Relaxed structures from a DFT study of the reaction Cl* + H* → HCl(g) (recombinative desorption) at neighbouring atoms of two dimers in one row (Si-Cl and Si-H) on otherwise clean Si0.75Ge0.25(001)-2×1, strained to the lattice of Si (−1.0%)

They can include metastable forms and reference structures, such as a clean host or a free molecule. Learned potentials proposed many of the starting structures, and made any amorphous part.

A slab (ClGe28H33Si84), relaxed in r2SCAN+rVV10 with the first 64 atoms held:
146
Lattice="15.3748 0 0 0 15.3748 0 0 0 22.5" pbc="T T F"
H 1.922 0.796 6.033
H 5.766 0.796 6.033
H 9.609 0.796 6.033
H 13.453 0.758 6
H 1.922 3.047 6.033
H 5.766 3.047 6.033
H 9.609 3.047 6.033
H 13.453 3.085 6
H 1.922 4.64 6.033
H 5.766 4.64 6.033
H 9.609 4.602 6
H 13.453 4.602 6
H 1.922 6.891 6.033
H 5.766 6.891 6.033
H 9.609 6.929 6
H 13.453 6.929 6
H 1.922 8.446 6
H 5.766 8.483 6.033
H 9.609 8.483 6.033
H 13.453 8.483 6.033
H 5.766 10.735 6.033
H 9.609 10.735 6.033
H 13.453 10.735 6.033
H 1.922 10.773 6
H 1.922 12.327 6.033
H 5.766 12.327 6.033
H 9.609 12.327 6.033
H 13.453 12.327 6.033
H 1.922 14.579 6.033
H 5.766 14.579 6.033
H 9.609 14.579 6.033
H 13.453 14.579 6.033
Si 1.922 1.922 7.009
Si 5.766 1.922 7.009
Si 9.609 1.922 7.009
Ge 13.453 1.922 7.009
Si 1.922 5.766 7.009
Si 5.766 5.766 7.009
Ge 9.609 5.766 7.009
Ge 13.453 5.766 7.009
Ge 1.922 9.609 7.009
Si 5.766 9.609 7.009
Si 9.609 9.609 7.009
Si 13.453 9.609 7.009
Si 1.922 13.453 7.009
Si 5.766 13.453 7.009
Si 9.609 13.453 7.009
Si 13.453 13.453 7.009
Si 0 1.922 8.391
Ge 3.844 1.922 8.391
Si 7.687 1.922 8.391
Si 11.531 1.922 8.391
Ge 0 5.766 8.391
Si 3.844 5.766 8.391
Si 7.687 5.766 8.391
Si 11.531 5.766 8.391
Si 0 9.609 8.391
Si 3.844 9.609 8.391
Si 7.687 9.609 8.391
Si 11.531 9.609 8.391
Ge 0 13.453 8.391
Ge 3.844 13.453 8.391
Si 7.687 13.453 8.391
Si 11.531 13.453 8.391
Si 7.648 3.844 9.74
Si 11.596 3.845 9.746
Si 3.857 7.689 9.749
Si 7.684 11.527 9.734
Si 11.558 11.528 9.743
Si 7.632 0 9.76
Ge 11.546 0 9.793
Si 15.332 0.027 9.77
Si 15.351 3.817 9.781
Si 3.88 3.866 9.766
Ge 7.651 7.696 9.812
Ge 11.546 7.692 9.783
Si 15.365 7.711 9.761
Si 0.006 11.503 9.76
Si 3.878 11.509 9.756
Ge 3.858 15.371 9.846
Si 1.937 3.84 11.045
Si 1.917 7.691 11.049
Si 1.948 11.517 11.042
Si 9.618 11.518 11.034
Si 9.553 0.01 11.077
Ge 9.623 3.867 11.061
Si 9.62 7.713 11.146
Si 1.857 15.372 11.102
Si 13.47 0.024 11.232
Si 5.775 3.843 11.183
Si 13.464 3.821 11.223
Si 5.704 7.681 11.219
Ge 5.79 11.55 11.218
Ge 13.473 11.514 11.223
Ge 13.491 7.685 11.256
Si 5.782 15.353 11.26
Si 9.533 13.435 12.347
Si 1.904 1.934 12.398
Si 9.601 1.914 12.428
Si 1.906 5.762 12.376
Si 9.676 5.793 12.445
Si 1.928 9.611 12.391
Si 1.926 13.425 12.394
Si 9.623 9.665 12.463
Si 13.412 1.919 12.645
Ge 5.718 5.749 12.647
Si 13.543 13.482 12.596
Ge 5.724 1.938 12.658
Ge 13.429 5.717 12.726
Ge 5.742 9.578 12.683
Si 13.475 9.607 12.694
Si 5.775 13.469 12.681
Ge 11.501 13.458 13.844
Si 11.427 2.033 13.949
Si 3.689 2.078 13.942
Si 3.685 5.648 13.939
Si 0.129 5.871 13.94
Si 0.114 9.5 13.931
Si 7.795 9.576 13.936
Si 3.75 13.321 13.908
Si 0.116 13.542 13.94
Si 7.797 13.499 13.923
Ge 0.051 1.828 13.976
Ge 7.772 1.798 14.01
Si 11.388 5.75 14.013
Ge 7.794 5.857 13.957
Si 11.501 9.401 13.983
Si 3.705 9.707 13.96
Si 10.456 0.042 14.668
Si 1.015 3.866 14.718
Si 2.826 7.683 14.676
Si 10.668 11.422 14.659
Si 0.98 11.522 14.687
Ge 2.863 15.367 14.729
Ge 8.774 3.832 14.855
Si 8.329 11.534 15.088
Si 8.538 7.748 15.206
Si 3.235 3.86 15.439
Si 11.08 3.855 15.431
Si 0.611 7.688 15.397
Si 8.269 15.279 15.432
Ge 3.266 11.536 15.538
Si 0.57 15.33 15.453
Ge 10.999 7.619 15.552
H 8.04 11.559 16.549
Cl 7.55 7.775 17.047

A slab (ClGe28H33Si84), relaxed in r2SCAN+rVV10 with the first 64 atoms held:
146
Lattice="15.3748 0 0 0 15.3748 0 0 0 22.5" pbc="T T F"
H 1.922 0.796 6.033
H 5.766 0.796 6.033
H 9.609 0.796 6.033
H 13.453 0.758 6
H 1.922 3.047 6.033
H 5.766 3.047 6.033
H 9.609 3.047 6.033
H 13.453 3.085 6
H 1.922 4.64 6.033
H 5.766 4.64 6.033
H 9.609 4.602 6
H 13.453 4.602 6
H 1.922 6.891 6.033
H 5.766 6.891 6.033
H 9.609 6.929 6
H 13.453 6.929 6
H 1.922 8.446 6
H 5.766 8.483 6.033
H 9.609 8.483 6.033
H 13.453 8.483 6.033
H 5.766 10.735 6.033
H 9.609 10.735 6.033
H 13.453 10.735 6.033
H 1.922 10.773 6
H 1.922 12.327 6.033
H 5.766 12.327 6.033
H 9.609 12.327 6.033
H 13.453 12.327 6.033
H 1.922 14.579 6.033
H 5.766 14.579 6.033
H 9.609 14.579 6.033
H 13.453 14.579 6.033
Si 1.922 1.922 7.009
Si 5.766 1.922 7.009
Si 9.609 1.922 7.009
Ge 13.453 1.922 7.009
Si 1.922 5.766 7.009
Si 5.766 5.766 7.009
Ge 9.609 5.766 7.009
Ge 13.453 5.766 7.009
Ge 1.922 9.609 7.009
Si 5.766 9.609 7.009
Si 9.609 9.609 7.009
Si 13.453 9.609 7.009
Si 1.922 13.453 7.009
Si 5.766 13.453 7.009
Si 9.609 13.453 7.009
Si 13.453 13.453 7.009
Si 0 1.922 8.391
Ge 3.844 1.922 8.391
Si 7.687 1.922 8.391
Si 11.531 1.922 8.391
Ge 0 5.766 8.391
Si 3.844 5.766 8.391
Si 7.687 5.766 8.391
Si 11.531 5.766 8.391
Si 0 9.609 8.391
Si 3.844 9.609 8.391
Si 7.687 9.609 8.391
Si 11.531 9.609 8.391
Ge 0 13.453 8.391
Ge 3.844 13.453 8.391
Si 7.687 13.453 8.391
Si 11.531 13.453 8.391
Si 7.604 3.848 9.743
Si 11.555 3.841 9.743
Si 3.895 7.688 9.746
Si 7.658 11.527 9.741
Si 11.538 11.529 9.736
Ge 3.897 0 9.833
Si 7.671 -0.001 9.761
Ge 11.581 -0.001 9.797
Si 15.357 0.027 9.769
Si 15.32 3.816 9.775
Si 3.841 3.868 9.773
Si 0.028 7.712 9.763
Ge 7.679 7.688 9.808
Ge 11.577 7.69 9.79
Si 3.84 11.509 9.759
Si 15.35 11.506 9.762
Si 1.968 7.692 11.046
Si 9.599 11.498 11.026
Si 1.903 0.012 11.078
Si 1.886 3.84 11.055
Ge 9.572 3.851 11.059
Si 9.648 7.68 11.147
Si 1.905 11.527 11.053
Si 9.595 15.373 11.09
Si 13.51 0.018 11.243
Si 13.421 3.811 11.204
Si 5.725 3.862 11.196
Si 5.745 7.675 11.219
Ge 5.745 11.545 11.219
Ge 13.436 11.526 11.223
Si 5.826 15.369 11.244
Ge 13.536 7.699 11.26
Si 1.903 1.925 12.4
Si 9.585 1.905 12.437
Si 1.912 5.767 12.382
Si 1.924 9.61 12.392
Si 9.624 9.637 12.439
Si 9.591 13.408 12.353
Si 1.92 13.458 12.381
Si 9.614 5.764 12.467
Ge 5.721 1.942 12.649
Si 13.406 1.924 12.638
Si 13.521 13.481 12.623
Ge 13.459 5.71 12.694
Ge 5.751 5.764 12.68
Ge 5.749 9.575 12.685
Si 13.48 9.62 12.696
Si 5.744 13.483 12.651
Si 3.688 1.831 13.942
Si 11.414 1.849 13.926
Si 3.699 5.874 13.942
Si 7.808 9.587 13.928
Si 0.12 9.725 13.939
Si 0.117 13.334 13.922
Si 7.768 13.431 13.869
Si 3.732 13.599 13.907
Ge 11.484 13.578 13.9
Ge 0.041 2.028 13.969
Ge 7.74 2.089 14.044
Si 0.138 5.649 13.954
Ge 7.816 5.753 14.026
Si 11.432 5.856 13.984
Si 11.485 9.449 13.954
Si 3.706 9.451 13.957
Si 8.695 0.041 14.668
Si 2.822 3.856 14.678
Si 10.545 3.86 14.72
Si 0.992 7.689 14.677
Ge 2.871 11.533 14.731
Si 10.735 11.491 14.669
Si 0.982 15.354 14.695
Si 8.394 11.533 15.096
Si 8.482 7.731 15.185
Si 10.911 0.032 15.394
Si 3.201 7.664 15.424
Si 0.57 11.536 15.425
Ge 3.267 0.008 15.536
Si 0.622 3.873 15.459
Ge 10.96 7.679 15.559
Ge 8.297 3.903 15.672
H 8.059 11.576 16.546
Cl 7.542 7.814 17.05

A slab (ClGe28H33Si84), relaxed in r2SCAN+rVV10 with the first 64 atoms held:
146
Lattice="15.3748 0 0 0 15.3748 0 0 0 25" pbc="T T F"
H 1.922 0.796 6.033
H 5.766 0.796 6.033
H 9.609 0.796 6.033
H 13.453 0.758 6
H 1.922 3.047 6.033
H 5.766 3.047 6.033
H 9.609 3.047 6.033
H 13.453 3.085 6
H 1.922 4.64 6.033
H 5.766 4.64 6.033
H 9.609 4.602 6
H 13.453 4.602 6
H 1.922 6.891 6.033
H 5.766 6.891 6.033
H 9.609 6.929 6
H 13.453 6.929 6
H 1.922 8.446 6
H 5.766 8.483 6.033
H 9.609 8.483 6.033
H 13.453 8.483 6.033
H 5.766 10.735 6.033
H 9.609 10.735 6.033
H 13.453 10.735 6.033
H 1.922 10.773 6
H 1.922 12.327 6.033
H 5.766 12.327 6.033
H 9.609 12.327 6.033
H 13.453 12.327 6.033
H 1.922 14.579 6.033
H 5.766 14.579 6.033
H 9.609 14.579 6.033
H 13.453 14.579 6.033
Si 1.922 1.922 7.009
Si 5.766 1.922 7.009
Si 9.609 1.922 7.009
Ge 13.453 1.922 7.009
Si 1.922 5.766 7.009
Si 5.766 5.766 7.009
Ge 9.609 5.766 7.009
Ge 13.453 5.766 7.009
Ge 1.922 9.609 7.009
Si 5.766 9.609 7.009
Si 9.609 9.609 7.009
Si 13.453 9.609 7.009
Si 1.922 13.453 7.009
Si 5.766 13.453 7.009
Si 9.609 13.453 7.009
Si 13.453 13.453 7.009
Si 0 1.922 8.391
Ge 3.844 1.922 8.391
Si 7.687 1.922 8.391
Si 11.531 1.922 8.391
Ge 0 5.766 8.391
Si 3.844 5.766 8.391
Si 7.687 5.766 8.391
Si 11.531 5.766 8.391
Si 0 9.609 8.391
Si 3.844 9.609 8.391
Si 7.687 9.609 8.391
Si 11.531 9.609 8.391
Ge 0 13.453 8.391
Ge 3.844 13.453 8.391
Si 7.687 13.453 8.391
Si 11.531 13.453 8.391
Si 7.605 3.848 9.742
Si 11.555 3.841 9.743
Si 3.896 7.688 9.746
Si 7.658 11.527 9.741
Si 11.539 11.529 9.736
Ge 3.897 0 9.833
Si 7.671 -0.001 9.76
Ge 11.581 -0.001 9.797
Si 15.358 0.028 9.769
Si 15.319 3.816 9.775
Si 3.842 3.868 9.773
Si 0.028 7.712 9.763
Ge 7.679 7.688 9.808
Ge 11.576 7.69 9.79
Si 3.84 11.509 9.76
Si 15.35 11.506 9.762
Si 1.968 7.693 11.046
Si 9.599 11.497 11.026
Si 1.904 0.013 11.078
Si 1.886 3.841 11.055
Ge 9.572 3.85 11.059
Si 9.648 7.679 11.148
Si 1.904 11.529 11.054
Si 9.596 15.372 11.088
Si 13.511 0.018 11.242
Si 13.421 3.812 11.203
Si 5.726 3.862 11.197
Si 5.746 7.675 11.219
Ge 5.746 11.546 11.22
Ge 13.436 11.526 11.223
Si 5.827 15.369 11.245
Ge 13.536 7.699 11.26
Si 1.904 1.926 12.399
Si 9.587 1.902 12.437
Si 1.911 5.767 12.382
Si 1.925 9.611 12.393
Si 9.624 9.637 12.438
Si 9.592 13.408 12.353
Si 1.919 13.46 12.383
Si 9.614 5.762 12.468
Si 13.407 1.924 12.637
Si 13.52 13.481 12.623
Ge 5.724 1.941 12.65
Ge 13.459 5.71 12.694
Ge 5.752 5.764 12.68
Ge 5.751 9.575 12.685
Si 13.48 9.62 12.697
Si 5.745 13.483 12.652
Si 3.69 1.832 13.942
Si 11.417 1.846 13.927
Si 3.7 5.874 13.94
Si 7.81 9.588 13.928
Si 0.12 9.725 13.939
Si 0.115 13.337 13.925
Si 7.77 13.432 13.87
Si 3.732 13.599 13.907
Ge 11.484 13.579 13.899
Ge 0.042 2.029 13.968
Ge 7.743 2.089 14.046
Si 0.137 5.649 13.954
Ge 7.816 5.753 14.028
Si 11.432 5.856 13.985
Si 3.708 9.452 13.957
Si 11.484 9.45 13.954
Si 8.701 0.042 14.668
Si 2.821 3.857 14.676
Si 10.549 3.858 14.72
Si 0.993 7.689 14.675
Ge 2.872 11.534 14.732
Si 10.737 11.491 14.673
Si 0.983 15.355 14.693
Si 8.395 11.533 15.097
Si 8.484 7.732 15.185
Si 10.916 0.031 15.397
Si 3.201 7.664 15.422
Si 0.571 11.537 15.423
Ge 3.268 0.008 15.536
Si 0.622 3.873 15.459
Ge 10.962 7.68 15.558
Ge 8.3 3.903 15.673
H 8.055 11.575 16.546
Cl 7.546 7.815 17.052

A slab (ClGe28H35Si84), relaxed in r2SCAN+rVV10 with the first 64 atoms held:
148
Lattice="15.3748 0 0 0 15.3748 0 0 0 25" pbc="T T F"
H 1.922 0.796 6.033
H 5.766 0.796 6.033
H 9.609 0.796 6.033
H 13.453 0.758 6
H 1.922 3.047 6.033
H 5.766 3.047 6.033
H 9.609 3.047 6.033
H 13.453 3.085 6
H 1.922 4.64 6.033
H 5.766 4.64 6.033
H 9.609 4.602 6
H 13.453 4.602 6
H 1.922 6.891 6.033
H 5.766 6.891 6.033
H 9.609 6.929 6
H 13.453 6.929 6
H 1.922 8.446 6
H 5.766 8.483 6.033
H 9.609 8.483 6.033
H 13.453 8.483 6.033
H 5.766 10.735 6.033
H 9.609 10.735 6.033
H 13.453 10.735 6.033
H 1.922 10.773 6
H 1.922 12.327 6.033
H 5.766 12.327 6.033
H 9.609 12.327 6.033
H 13.453 12.327 6.033
H 1.922 14.579 6.033
H 5.766 14.579 6.033
H 9.609 14.579 6.033
H 13.453 14.579 6.033
Si 1.922 1.922 7.009
Si 5.766 1.922 7.009
Si 9.609 1.922 7.009
Ge 13.453 1.922 7.009
Si 1.922 5.766 7.009
Si 5.766 5.766 7.009
Ge 9.609 5.766 7.009
Ge 13.453 5.766 7.009
Ge 1.922 9.609 7.009
Si 5.766 9.609 7.009
Si 9.609 9.609 7.009
Si 13.453 9.609 7.009
Si 1.922 13.453 7.009
Si 5.766 13.453 7.009
Si 9.609 13.453 7.009
Si 13.453 13.453 7.009
Si 0 1.922 8.391
Ge 3.844 1.922 8.391
Si 7.687 1.922 8.391
Si 11.531 1.922 8.391
Ge 0 5.766 8.391
Si 3.844 5.766 8.391
Si 7.687 5.766 8.391
Si 11.531 5.766 8.391
Si 0 9.609 8.391
Si 3.844 9.609 8.391
Si 7.687 9.609 8.391
Si 11.531 9.609 8.391
Ge 0 13.453 8.391
Ge 3.844 13.453 8.391
Si 7.687 13.453 8.391
Si 11.531 13.453 8.391
Si 7.608 3.848 9.743
Si 11.558 3.842 9.74
Si 3.891 7.689 9.748
Si 7.662 11.527 9.741
Si 11.54 11.529 9.736
Ge 3.902 -0.001 9.838
Si 7.676 0.003 9.763
Ge 11.58 0 9.8
Si 15.353 0.026 9.777
Si 15.326 3.814 9.772
Si 3.844 3.866 9.772
Si 0.02 7.714 9.766
Ge 7.664 7.684 9.794
Ge 11.569 7.688 9.785
Si 3.841 11.51 9.762
Si 15.351 11.508 9.762
Si 1.962 7.695 11.048
Si 9.601 11.511 11.026
Si 1.906 0.01 11.08
Si 1.891 3.839 11.054
Ge 9.578 3.839 11.058
Si 9.626 7.689 11.121
Si 1.904 11.531 11.057
Si 9.596 15.37 11.095
Si 13.427 3.801 11.196
Si 5.728 3.854 11.196
Si 5.745 7.681 11.22
Ge 13.44 11.537 11.224
Ge 5.75 11.553 11.22
Si 13.504 0.005 11.257
Ge 13.522 7.715 11.264
Si 5.835 15.363 11.253
Si 1.91 1.926 12.399
Si 9.596 1.906 12.45
Si 1.912 5.766 12.378
Si 9.598 5.772 12.43
Si 1.926 9.612 12.396
Si 9.636 9.623 12.402
Si 9.621 13.419 12.359
Si 1.921 13.461 12.391
Si 13.411 1.921 12.641
Ge 5.733 1.938 12.658
Ge 13.488 5.707 12.67
Ge 5.741 5.761 12.668
Ge 5.76 9.585 12.686
Si 13.476 9.636 12.704
Si 5.771 13.479 12.669
Si 13.49 13.475 12.656
Si 3.695 1.829 13.945
Si 11.431 1.82 13.95
Si 11.437 5.755 13.916
Si 3.696 5.873 13.939
Si 7.835 9.641 13.912
Si 11.443 9.632 13.909
Si 0.12 9.732 13.944
Si 0.108 13.335 13.928
Si 7.81 13.414 13.881
Ge 11.436 13.505 13.918
Si 3.745 13.598 13.908
Ge 0.05 2.026 13.966
Si 0.147 5.646 13.957
Ge 7.809 5.713 14.008
Si 3.714 9.458 13.956
Ge 7.758 2.059 14.057
Si 8.739 0.02 14.689
Si 2.822 3.853 14.677
Si 0.992 7.695 14.675
Ge 2.878 11.538 14.736
Si 0.982 15.349 14.697
Si 10.52 3.797 14.753
Si 8.388 7.729 15.14
Si 10.849 11.535 15.148
Ge 10.828 7.696 15.183
Si 8.447 11.541 15.153
Si 3.201 7.666 15.418
Si 0.579 11.541 15.428
Si 10.95 15.371 15.394
Ge 3.269 0.005 15.536
Si 0.623 3.868 15.465
Ge 8.27 3.888 15.687
H 11.38 11.529 16.542
H 7.874 11.56 16.528
H 11.399 7.684 16.606
Cl 7.613 7.806 17.068

A slab (ClGe28H33Si84), relaxed in r2SCAN+rVV10 with the first 64 atoms held:
146
Lattice="15.3748 0 0 0 15.3748 0 0 0 25" pbc="T T F"
H 1.922 0.796 6.033
H 5.766 0.796 6.033
H 9.609 0.796 6.033
H 13.453 0.758 6
H 1.922 3.047 6.033
H 5.766 3.047 6.033
H 9.609 3.047 6.033
H 13.453 3.085 6
H 1.922 4.64 6.033
H 5.766 4.64 6.033
H 9.609 4.602 6
H 13.453 4.602 6
H 1.922 6.891 6.033
H 5.766 6.891 6.033
H 9.609 6.929 6
H 13.453 6.929 6
H 1.922 8.446 6
H 5.766 8.483 6.033
H 9.609 8.483 6.033
H 13.453 8.483 6.033
H 5.766 10.735 6.033
H 9.609 10.735 6.033
H 13.453 10.735 6.033
H 1.922 10.773 6
H 1.922 12.327 6.033
H 5.766 12.327 6.033
H 9.609 12.327 6.033
H 13.453 12.327 6.033
H 1.922 14.579 6.033
H 5.766 14.579 6.033
H 9.609 14.579 6.033
H 13.453 14.579 6.033
Si 1.922 1.922 7.009
Si 5.766 1.922 7.009
Si 9.609 1.922 7.009
Ge 13.453 1.922 7.009
Si 1.922 5.766 7.009
Si 5.766 5.766 7.009
Ge 9.609 5.766 7.009
Ge 13.453 5.766 7.009
Ge 1.922 9.609 7.009
Si 5.766 9.609 7.009
Si 9.609 9.609 7.009
Si 13.453 9.609 7.009
Si 1.922 13.453 7.009
Si 5.766 13.453 7.009
Si 9.609 13.453 7.009
Si 13.453 13.453 7.009
Si 0 1.922 8.391
Ge 3.844 1.922 8.391
Si 7.687 1.922 8.391
Si 11.531 1.922 8.391
Ge 0 5.766 8.391
Si 3.844 5.766 8.391
Si 7.687 5.766 8.391
Si 11.531 5.766 8.391
Si 0 9.609 8.391
Si 3.844 9.609 8.391
Si 7.687 9.609 8.391
Si 11.531 9.609 8.391
Ge 0 13.453 8.391
Ge 3.844 13.453 8.391
Si 7.687 13.453 8.391
Si 11.531 13.453 8.391
Si 7.606 3.849 9.741
Si 11.557 3.843 9.741
Si 3.891 7.689 9.746
Si 7.668 11.525 9.748
Si 11.539 11.528 9.739
Ge 3.899 -0.001 9.836
Si 7.672 0.003 9.759
Ge 11.578 0 9.8
Si 15.354 0.026 9.774
Si 15.327 3.815 9.771
Si 3.843 3.866 9.771
Si 0.022 7.714 9.764
Ge 7.667 7.684 9.796
Ge 11.566 7.689 9.788
Si 3.843 11.51 9.761
Si 15.353 11.508 9.762
Si 1.963 7.695 11.047
Si 9.608 11.502 11.044
Si 1.904 0.01 11.08
Si 1.89 3.839 11.055
Ge 9.575 3.841 11.057
Si 9.626 7.683 11.132
Si 1.907 11.532 11.055
Si 9.591 15.369 11.09
Si 13.428 3.801 11.193
Si 5.726 3.854 11.193
Si 5.743 7.681 11.218
Ge 13.441 11.539 11.223
Ge 5.749 11.554 11.22
Si 5.831 15.365 11.248
Si 13.505 0.009 11.252
Ge 13.524 7.714 11.261
Si 1.907 1.925 12.4
Si 9.589 1.904 12.441
Si 1.915 5.767 12.378
Si 9.597 5.769 12.447
Si 1.926 9.613 12.393
Si 9.626 9.612 12.433
Si 9.616 13.42 12.362
Si 1.92 13.461 12.39
Si 13.411 1.923 12.639
Si 13.498 13.48 12.649
Ge 5.729 1.938 12.654
Ge 13.497 5.707 12.667
Ge 5.739 5.76 12.665
Ge 5.753 9.584 12.683
Si 13.489 9.636 12.699
Si 5.765 13.484 12.665
Si 3.693 1.828 13.944
Si 11.424 1.829 13.933
Si 11.455 5.757 13.921
Si 3.697 5.873 13.939
Si 7.813 9.637 13.926
Si 11.471 9.624 13.921
Si 0.125 9.735 13.944
Si 0.111 13.337 13.928
Si 7.8 13.421 13.878
Ge 11.451 13.539 13.913
Si 3.742 13.601 13.908
Ge 0.048 2.027 13.969
Si 0.152 5.647 13.959
Ge 7.797 5.712 14.013
Si 3.71 9.458 13.954
Ge 7.752 2.066 14.05
Si 8.731 0.028 14.682
Si 10.52 3.81 14.734
Si 2.827 3.853 14.68
Si 0.994 7.696 14.675
Ge 2.875 11.54 14.734
Si 0.98 15.351 14.701
Si 8.37 7.725 15.143
Si 8.436 11.546 15.143
Si 10.824 11.547 15.057
Ge 10.824 7.691 15.178
Si 10.943 0.018 15.392
Si 3.202 7.668 15.417
Si 0.578 11.543 15.432
Ge 3.267 0.007 15.538
Si 0.628 3.869 15.465
Ge 8.273 3.887 15.687
H 7.895 11.577 16.53
Cl 7.613 7.789 17.077
